Relaxed point defects in VCuK2Se4 (Fddd)

Each is one defect in a periodic cell, named by the atoms that it adds and removes. Nearby atoms may have rearranged, and its site needn't be the most stable one. Unless it was free, the lattice is the bulk crystal's, which may come from another functional.

One Cu vacancy (Cu7K16Se32V8), relaxed in r2SCAN:
63
Lattice="11.1141 0 0 0 13.4005 0 0 -20.1008 11.9828" pbc="T T T"
K 7.621 -1.635 1.346
K 10.439 4.985 1.346
K 2.119 -1.585 1.359
K 4.828 4.935 1.359
Se 10.474 0.316 1.666
Se 4.946 0.381 1.706
Se 2.001 2.97 1.706
Se 7.586 3.035 1.666
Se 2.164 7.034 1.666
Se 7.719 7.034 1.666
Se 4.782 9.717 1.666
Se 10.341 9.716 1.666
Cu 0.695 -5.025 2.996
V 3.473 -5.025 2.996
Cu 6.251 -5.025 2.996
V 9.03 -5.025 2.996
V 0.691 1.675 2.996
V 6.256 1.675 2.996
Cu 9.03 1.675 2.996
Se 4.782 -6.367 4.325
Se 10.341 -6.366 4.326
Se 2.164 -3.683 4.325
Se 7.719 -3.684 4.326
Se 7.586 0.316 4.326
Se 2.001 0.381 4.285
Se 4.946 2.97 4.285
Se 10.474 3.035 4.326
K 4.828 -1.585 4.632
K 10.439 -1.635 4.645
K 2.119 4.935 4.632
K 7.621 4.985 4.645
K 3.473 -11.725 7.219
K 9.03 -11.725 7.237
K 0.699 -5.031 7.299
K 6.247 -5.019 7.299
Se 0.607 -9.715 7.657
Se 6.161 -9.715 7.657
Se 3.541 -7.035 7.657
Se 9.099 -7.035 7.658
Se 3.405 -3.015 7.657
Se 8.961 -3.015 7.658
Se 0.785 -0.336 7.657
Se 6.339 -0.335 7.657
V 2.093 -15.076 8.987
Cu 4.871 -15.076 8.987
V 7.65 -15.076 8.987
Cu 10.43 -15.076 8.987
Cu 2.075 -8.375 8.987
V 4.853 -8.375 8.987
Cu 7.631 -8.375 8.987
V 10.41 -8.375 8.987
Se 0.785 -16.415 10.317
Se 6.339 -16.415 10.317
Se 3.405 -13.735 10.318
Se 8.961 -13.735 10.316
Se 3.541 -9.716 10.318
Se 9.099 -9.716 10.316
Se 0.607 -7.036 10.317
Se 6.161 -7.036 10.317
K 0.699 -11.72 10.675
K 6.247 -11.731 10.675
K 9.03 -5.025 10.737
K 3.473 -5.025 10.755
